Relaxed structures from a DFT study of Si on Ga's site at the Ga core of the 90° Shockley partial in GaAs (F-43m)

They can include metastable forms and reference structures, such as a clean host or a free molecule. Learned potentials proposed many of the starting structures, and made any amorphous part.

The defect in the dipole's cell (As288Ga287Si, net moment 1 μB), relaxed in r2SCAN:
576
Lattice="19.6274 -19.6999 0.0151 21.968 19.6999 -0.0305 0 0 16.0337" pbc="T T T"
As 20.429 -16.828 0.02
Ga 22.715 -15.996 0.018
As 15.677 -13.536 0.021
As 22.617 -13.541 0.011
Ga 17.995 -12.713 0.02
As 10.983 -10.259 0.028
As 17.966 -10.252 0.013
Ga 13.314 -9.421 0.005
Ga 20.285 -9.435 0.008
As 20.321 -6.976 0.007
Ga 22.638 -6.153 0
Ga 29.483 -6.226 0.01
Ga 8.603 -6.119 0.024
Ga 15.704 -6.142 0.003
As 29.518 -3.787 -0.006
As 36.207 -3.764 0.01
As 8.512 -3.653 0.023
As 15.833 -3.685 -0.002
As 22.76 -3.694 -0.003
Ga 3.812 -2.868 0.022
Ga 18.194 -2.868 0
As 18.536 -0.423 0.002
Ga 1.12 0.415 0.028
As 35.44 2.815 0.016
As 21.145 2.872 -0.007
As 14.368 2.995 -0.002
Ga 23.479 3.706 -0.011
Ga 37.745 3.701 0.003
Ga 16.652 3.757 -0.003
As 30.604 6.099 0.028
As 16.712 6.19 0.003
As 23.586 6.162 -0.005
Ga 32.943 6.947 0.01
Ga 19.007 6.998 -0.005
Ga 25.919 6.973 0
As 19.022 9.443 0.001
As 25.952 9.436 -0.001
Ga 14.428 10.215 0.02
Ga 21.322 10.268 -0.006
Ga 28.279 10.258 0.012
As 21.281 12.721 -0.006
As 28.253 12.727 -0.001
Ga 16.675 13.495 -0.001
Ga 23.584 13.543 -0.008
As 23.477 15.998 -0.014
Ga 18.836 16.808 -0.008
As 3.469 -0.414 0.077
Ga 7.888 0.426 0.05
Ga 30.597 3.609 0.074
As 14.397 12.652 0.06
Ga 31.804 -3.01 0.162
Ga 13.914 0.612 0.269
As 32.293 -0.659 0.566
Ga 11.668 0.62 1.279
As 12.238 -3.558 1.847
Ga 12.176 -6.049 1.944
As 28.75 -0.481 1.944
As 34.681 -0.522 1.912
Ga 24.327 0.422 1.928
As 10.973 2.927 1.892
Ga 8.705 7.005 1.938
As 16.979 -16.822 2.027
Ga 19.279 -15.99 2.026
As 19.168 -13.535 2.02
As 26.044 -13.502 1.989
Ga 14.469 -12.75 2.027
Ga 21.47 -12.716 2.015
As 14.466 -10.264 2.017
As 21.435 -10.261 2.01
As 28.309 -10.264 1.979
Ga 30.618 -9.503 1.996
Ga 9.819 -9.395 2.034
Ga 16.799 -9.434 2.02
Ga 23.735 -9.434 2.007
As 30.609 -7.079 1.998
As 16.839 -6.964 2.023
As 23.762 -6.984 2.004
As 9.83 -6.899 2.023
Ga 19.176 -6.152 2.013
Ga 26.067 -6.178 1.996
As 5.03 -3.67 2.032
As 19.303 -3.691 2.018
As 26.155 -3.724 1.993
Ga 21.642 -2.858 1.999
Ga 28.458 -2.937 1.997
Ga 35.105 -2.921 2.025
Ga 14.685 -2.81 1.98
As 21.968 -0.41 1.984
Ga 17.504 0.416 2.031
Ga 39.288 0.421 1.99
As 4.233 2.87 2.006
As 17.72 2.872 2.002
As 24.639 2.87 1.983
Ga 34.171 3.55 2.027
Ga 20.024 3.704 2
Ga 27.016 3.661 1.99
Ga 6.478 3.762 1.976
Ga 13.214 3.827 1.969
As 27.092 6.134 1.997
As 34.104 6.061 2.007
As 13.273 6.242 1.998
As 20.129 6.158 1.999
Ga 29.442 6.937 2.038
Ga 15.578 6.993 2.007
Ga 22.44 6.989 1.999
As 15.581 9.427 2.019
As 22.474 9.447 2
As 29.465 9.427 2.016
Ga 17.87 10.253 2.005
Ga 24.79 10.271 2.001
As 17.829 12.698 2.005
As 24.764 12.732 1.999
Ga 20.115 13.53 1.999
Ga 27.081 13.567 2.006
As 20.006 15.979 1.991
Ga 22.285 16.815 1.988
As 21.98 19.273 1.991
Ga 32.888 -6.261 2.1
Ga 7.349 -2.795 2.073
As 15.214 -0.401 2.068
Ga 4.662 0.425 2.068
As 31.717 2.747 2.117
As 32.859 -3.834 2.185
As 7.057 -0.338 2.202
Ga 31.024 0.36 2.358
As 11.743 -0.363 3.612
Ga 11.182 -2.752 3.911
Ga 27.633 0.398 3.903
Ga 35.833 0.4 3.892
Ga 9.854 3.807 3.923
As 9.85 6.235 3.936
As 20.437 -16.826 4.029
Ga 22.724 -15.995 4.029
As 15.683 -13.537 4.027
As 22.618 -13.545 4.018
Ga 18.001 -12.715 4.023
Ga 24.906 -12.718 4.01
As 10.982 -10.264 4.032
As 17.971 -10.256 4.019
As 24.865 -10.274 4.006
Ga 27.161 -9.479 3.989
Ga 13.302 -9.386 4.009
Ga 20.288 -9.439 4.015
As 20.324 -6.982 4.013
As 27.159 -7.047 3.996
As 13.321 -6.893 3.986
Ga 29.468 -6.329 3.998
Ga 22.637 -6.154 4.007
Ga 15.678 -6.108 4.024
Ga 8.671 -6.008 4.033
As 29.465 -3.917 3.983
As 36.24 -3.751 4.023
As 22.753 -3.699 4.003
As 15.774 -3.641 4.033
As 8.699 -3.498 4.037
Ga 3.788 -2.879 4.026
Ga 25.069 -2.879 3.994
Ga 18.157 -2.847 4.017
As 3.461 -0.423 4.021
As 25.333 -0.426 3.975
As 38.192 -0.426 3.99
Ga 1.139 0.419 4.006
Ga 14.042 0.399 4.044
Ga 20.865 0.423 4.02
As 28.152 2.821 4.017
As 35.441 2.845 4.021
As 14.286 2.871 3.953
As 21.154 2.874 4
As 7.573 2.998 3.993
Ga 16.582 3.69 3.998
Ga 23.489 3.702 3.991
Ga 37.757 3.703 3.997
As 16.683 6.143 4.007
As 23.597 6.164 3.997
Ga 32.944 6.938 4.012
Ga 12.14 7.024 4
Ga 18.984 6.969 4.002
Ga 25.93 6.985 3.997
As 12.133 9.448 4.003
As 19.011 9.42 4.004
As 25.971 9.455 4.001
Ga 14.44 10.212 4.029
Ga 21.31 10.254 4.005
Ga 28.302 10.296 4.011
As 21.273 12.708 4.003
As 28.307 12.782 4.003
Ga 16.689 13.505 4.016
Ga 23.574 13.532 4.001
As 23.46 15.986 3.995
Ga 18.866 16.82 3.999
As 18.514 -0.404 4.078
Ga 30.584 3.59 4.112
As 30.601 6.085 4.067
As 14.422 12.64 4.06
Ga 31.681 -3.039 4.196
Ga 8.071 0.612 4.3
As 31.176 -0.636 4.707
Ga 10.312 0.607 5.32
As 28.872 -0.621 5.743
As 34.833 -0.464 5.928
As 10.947 2.927 5.897
As 16.971 -16.824 6.037
Ga 19.275 -15.995 6.036
As 19.165 -13.538 6.03
As 26.045 -13.502 6.025
Ga 14.508 -12.699 6.027
Ga 21.47 -12.721 6.025
As 21.433 -10.265 6.02
As 28.311 -10.256 5.995
As 14.481 -10.226 6.014
Ga 30.613 -9.475 6.022
Ga 9.817 -9.397 6.034
Ga 16.813 -9.421 6.02
Ga 23.734 -9.442 6.01
As 16.849 -6.961 6.015
As 23.757 -6.993 6.011
As 30.608 -7.048 6.026
As 9.827 -6.903 6.034
Ga 19.183 -6.15 6.015
Ga 26.063 -6.203 6.003
Ga 12.17 -6.05 6.01
As 26.133 -3.757 6.002
As 5.001 -3.703 6.022
As 19.308 -3.695 6.01
As 12.224 -3.561 6.005
Ga 28.435 -3.022 5.968
Ga 21.645 -2.863 6.007
Ga 35.092 -2.927 6.013
Ga 7.304 -2.816 6.02
As 21.969 -0.416 6.018
Ga 24.288 0.438 5.994
Ga 39.325 0.424 5.981
As 4.232 2.876 6.019
As 17.693 2.867 6.008
As 24.62 2.882 6.003
Ga 13.235 3.721 5.965
Ga 20.014 3.691 6.001
Ga 26.981 3.696 5.992
Ga 34.251 3.687 6.039
Ga 6.492 3.76 6.019
As 13.262 6.167 5.986
As 20.123 6.15 6.006
As 27.079 6.158 6.009
As 34.157 6.153 6.019
Ga 8.707 7.009 5.955
Ga 15.559 6.969 6.011
Ga 22.437 6.977 6.001
Ga 29.426 6.964 6.041
As 15.576 9.409 6.029
As 22.47 9.435 6.006
As 29.458 9.445 6.022
Ga 17.871 10.232 6.009
Ga 24.785 10.255 6.005
As 17.84 12.676 6.008
As 24.752 12.714 6.004
Ga 20.122 13.53 6.01
Ga 27.067 13.543 6.001
As 20.018 15.983 6.005
Ga 22.3 16.823 6.006
As 22.037 19.286 6.005
Ga 32.904 -6.275 6.077
As 32.875 -3.844 6.141
Ga 14.633 -2.779 6.057
As 6.752 -0.405 6.101
Ga 4.474 0.414 6.064
Ga 17.311 0.425 6.072
As 31.921 2.815 6.133
As 14.91 -0.328 6.202
Ga 32.587 0.428 6.402
As 10.204 -0.382 7.635
Ga 10.813 -2.769 7.913
As 25.495 -0.422 7.926
Ga 27.891 0.413 7.866
Ga 35.937 0.381 7.908
Ga 9.866 3.785 7.904
As 20.438 -16.825 8.043
Ga 22.724 -15.994 8.034
As 15.68 -13.53 8.035
As 22.626 -13.538 8.029
Ga 18 -12.71 8.034
Ga 24.907 -12.68 8.019
As 10.98 -10.251 8.043
As 17.968 -10.248 8.028
As 24.88 -10.238 8.017
Ga 13.31 -9.408 8.024
Ga 20.287 -9.433 8.023
Ga 27.184 -9.437 8
As 20.322 -6.974 8.022
As 27.204 -6.991 8.01
As 13.347 -6.928 8.001
Ga 22.64 -6.152 8.015
Ga 29.509 -6.2 8.024
Ga 8.595 -6.118 8.038
Ga 15.698 -6.136 8.022
As 36.23 -3.788 8.007
As 8.507 -3.659 8.038
As 15.822 -3.679 8.015
As 22.761 -3.692 8.011
As 29.566 -3.744 8.013
Ga 3.817 -2.868 8.043
Ga 18.183 -2.865 8.019
Ga 25.083 -2.864 7.997
As 18.512 -0.419 8.023
As 38.242 -0.434 7.99
Ga 20.839 0.425 8.002
As 35.45 2.823 8.031
As 7.632 2.878 7.995
As 21.139 2.873 8.01
As 28.189 2.853 7.97
As 14.357 3 8.005
Ga 23.474 3.708 8.005
Ga 37.759 3.709 8.018
Ga 16.643 3.755 8.014
As 30.605 6.101 8.04
As 9.843 6.213 7.953
As 16.711 6.189 8.016
As 23.583 6.163 8.012
Ga 12.141 6.989 7.984
Ga 19.006 6.997 8.012
Ga 25.915 6.973 8.016
Ga 32.941 6.956 8.02
As 12.136 9.416 7.996
As 19.023 9.442 8.018
As 25.949 9.435 8.016
Ga 14.433 10.214 8.033
Ga 21.323 10.265 8.013
Ga 28.275 10.257 8.027
As 21.284 12.718 8.015
As 28.248 12.724 8.014
Ga 16.691 13.474 8.008
Ga 23.587 13.541 8.012
As 23.482 15.996 8.01
Ga 18.854 16.801 8.007
As 3.485 -0.415 8.122
Ga 1.144 0.419 8.074
Ga 7.918 0.401 8.073
Ga 30.598 3.611 8.082
As 14.406 12.649 8.072
Ga 31.88 -3.015 8.203
Ga 13.888 0.621 8.305
As 32.441 -0.626 8.698
Ga 11.627 0.644 9.319
As 34.714 -0.611 9.782
As 12.229 -3.536 9.886
As 28.774 -0.475 9.933
Ga 24.325 0.425 9.94
As 10.97 2.958 9.894
As 16.983 -16.818 10.044
Ga 19.285 -15.985 10.044
As 19.168 -13.533 10.036
As 26.049 -13.512 10.01
Ga 14.47 -12.747 10.04
Ga 21.472 -12.713 10.029
As 14.465 -10.261 10.03
As 21.438 -10.259 10.025
As 28.307 -10.261 10.002
Ga 30.617 -9.508 10.011
Ga 16.799 -9.434 10.034
Ga 23.739 -9.432 10.021
As 30.606 -7.084 10.015
As 16.839 -6.964 10.037
As 23.767 -6.981 10.018
As 9.829 -6.896 10.037
Ga 19.176 -6.153 10.028
Ga 26.073 -6.175 10.01
Ga 12.172 -6.034 9.975
As 19.303 -3.692 10.03
As 26.163 -3.719 10.002
Ga 35.106 -3.03 10.028
Ga 21.641 -2.857 10.012
Ga 28.469 -2.933 10.01
Ga 14.682 -2.813 10.004
As 21.966 -0.409 9.995
Ga 39.273 0.427 10.015
As 4.24 2.869 10.026
As 17.716 2.871 10.018
As 24.638 2.872 9.997
Ga 34.156 3.565 10.03
Ga 6.489 3.747 9.969
Ga 20.022 3.703 10.018
Ga 27.015 3.664 10.005
Ga 13.217 3.838 9.976
As 27.091 6.135 10.012
As 34.101 6.071 10.017
As 13.275 6.249 10.011
As 20.127 6.158 10.018
Ga 8.703 7.01 9.955
Ga 15.582 6.994 10.02
Ga 22.439 6.988 10.018
As 15.583 9.426 10.035
As 22.474 9.446 10.02
As 29.465 9.43 10.03
Ga 17.873 10.25 10.024
Ga 24.79 10.269 10.02
As 17.83 12.695 10.027
As 24.765 12.731 10.019
Ga 20.117 13.526 10.019
Ga 27.083 13.566 10.023
As 20.005 15.978 10.014
Ga 22.285 16.815 10.01
As 21.965 19.272 10.019
Ga 9.819 -9.392 10.05
Ga 32.892 -6.303 10.119
As 5.033 -3.67 10.053
Ga 7.352 -2.795 10.085
As 15.188 -0.402 10.1
Ga 4.677 0.427 10.108
Ga 17.488 0.416 10.06
As 31.706 2.766 10.136
Ga 29.44 6.941 10.05
As 32.854 -3.876 10.229
As 7.08 -0.334 10.242
Ga 31.028 0.382 10.412
As 11.706 -0.326 11.721
Ga 27.649 0.394 11.907
Ga 35.685 0.403 11.95
Ga 9.85 3.816 11.905
As 20.439 -16.825 12.047
Ga 22.726 -15.991 12.042
As 15.673 -13.545 12.04
As 22.614 -13.542 12.034
Ga 17.995 -12.72 12.038
Ga 24.902 -12.719 12.021
As 10.982 -10.264 12.047
As 17.968 -10.26 12.034
As 24.862 -10.275 12.022
Ga 27.158 -9.48 12.009
Ga 13.304 -9.392 12.026
Ga 20.286 -9.442 12.029
As 20.324 -6.984 12.026
As 27.155 -7.048 12.015
As 13.326 -6.899 12.002
Ga 29.465 -6.336 12.018
Ga 22.637 -6.155 12.019
Ga 15.683 -6.114 12.041
As 29.455 -3.923 11.999
As 22.755 -3.699 12.012
As 15.783 -3.647 12.047
Ga 3.786 -2.881 12.043
Ga 18.166 -2.85 12.033
Ga 25.07 -2.877 12.002
Ga 11.15 -2.757 11.953
As 3.447 -0.425 12.041
As 25.343 -0.425 11.979
As 38.076 -0.431 11.958
Ga 1.123 0.42 12.029
Ga 20.874 0.423 12.034
As 28.151 2.821 12.031
As 14.291 2.879 11.963
As 21.157 2.874 12.016
As 35.414 2.852 12.023
As 7.578 3.007 12.016
Ga 16.593 3.693 12.017
Ga 23.492 3.702 12.007
Ga 37.749 3.694 12.009
As 16.682 6.144 12.025
As 9.851 6.238 11.958
As 23.599 6.163 12.015
Ga 32.942 6.939 12.03
Ga 12.143 7.02 12.014
Ga 18.984 6.97 12.022
Ga 25.931 6.983 12.015
As 12.13 9.442 12.021
As 19.009 9.421 12.026
As 25.972 9.453 12.019
Ga 14.441 10.197 12.048
Ga 21.31 10.254 12.024
Ga 28.303 10.293 12.028
As 21.271 12.708 12.024
As 28.306 12.778 12.021
Ga 16.683 13.493 12.04
Ga 23.573 13.531 12.02
As 23.458 15.985 12.015
Ga 18.843 16.817 12.012
Ga 8.672 -6.023 12.051
As 36.223 -3.758 12.063
As 8.688 -3.511 12.057
As 18.524 -0.407 12.092
Ga 14.051 0.419 12.089
Ga 30.573 3.61 12.133
As 30.596 6.097 12.081
As 14.42 12.622 12.086
Ga 31.668 -3.048 12.227
Ga 8.069 0.639 12.35
As 31.143 -0.643 12.702
Si 10.325 0.644 13.388
As 28.855 -0.635 13.761
As 10.927 2.906 13.895
As 16.956 -16.826 14.049
Ga 19.266 -15.999 14.048
As 19.156 -13.543 14.046
As 26.039 -13.496 14.041
Ga 14.505 -12.707 14.046
Ga 21.462 -12.724 14.041
As 21.426 -10.268 14.036
As 28.307 -10.263 14.014
As 14.483 -10.236 14.028
Ga 30.609 -9.483 14.04
Ga 16.814 -9.427 14.037
Ga 23.727 -9.445 14.025
As 30.598 -7.059 14.046
As 16.854 -6.967 14.03
As 23.749 -6.997 14.026
Ga 19.187 -6.154 14.03
Ga 26.054 -6.207 14.02
Ga 12.177 -6.07 14.028
As 26.116 -3.761 14.015
As 5 -3.705 14.039
As 19.316 -3.698 14.025
As 12.243 -3.577 14.009
Ga 28.417 -3.037 13.986
Ga 21.652 -2.864 14.021
Ga 7.306 -2.83 14.038
As 34.75 -0.463 13.998
As 21.984 -0.418 14.029
Ga 24.304 0.434 14.006
Ga 39.236 0.415 13.982
As 4.23 2.882 14.034
As 17.701 2.868 14.026
As 24.623 2.88 14.019
Ga 13.26 3.696 13.989
Ga 20.021 3.692 14.018
Ga 26.984 3.691 14.012
Ga 6.485 3.771 14.041
As 13.246 6.147 14.006
As 34.153 6.147 14.035
As 20.126 6.151 14.024
As 27.081 6.154 14.027
Ga 8.704 7.004 13.977
Ga 15.552 6.955 14.032
Ga 22.44 6.977 14.019
As 22.471 9.435 14.024
As 29.459 9.445 14.04
Ga 17.863 10.23 14.03
Ga 24.787 10.254 14.023
As 17.829 12.678 14.036
As 24.754 12.714 14.021
Ga 20.111 13.532 14.025
Ga 27.069 13.54 14.02
As 20.002 15.989 14.02
Ga 22.284 16.825 14.018
As 21.974 19.284 14
Ga 9.82 -9.404 14.054
As 9.831 -6.909 14.053
Ga 32.893 -6.286 14.096
Ga 35.057 -2.921 14.051
Ga 14.655 -2.785 14.072
As 6.759 -0.412 14.113
Ga 4.472 0.423 14.066
Ga 17.338 0.424 14.089
As 31.899 2.828 14.142
Ga 34.232 3.68 14.065
Ga 29.426 6.965 14.063
As 15.569 9.397 14.051
As 32.85 -3.861 14.166
As 14.942 -0.334 14.218
Ga 32.469 0.43 14.427
As 10.191 -0.368 15.595
Ga 10.831 -2.801 15.896
As 25.499 -0.425 15.947
Ga 27.898 0.406 15.896
Ga 24.895 -12.681 16.036
As 24.869 -10.242 16.032
Ga 27.172 -9.449 16.018
As 27.183 -7.009 16.027
As 13.356 -6.945 16.013
Ga 25.081 -2.866 16.019
As 38.202 -0.433 16.014
Ga 20.858 0.423 16.015
Ga 35.873 0.355 16.018
As 28.19 2.848 15.991
As 7.611 2.892 16.02
Ga 9.856 3.759 15.956
As 9.845 6.193 15.965
Ga 12.14 6.982 16.008
As 12.133 9.41 16.014
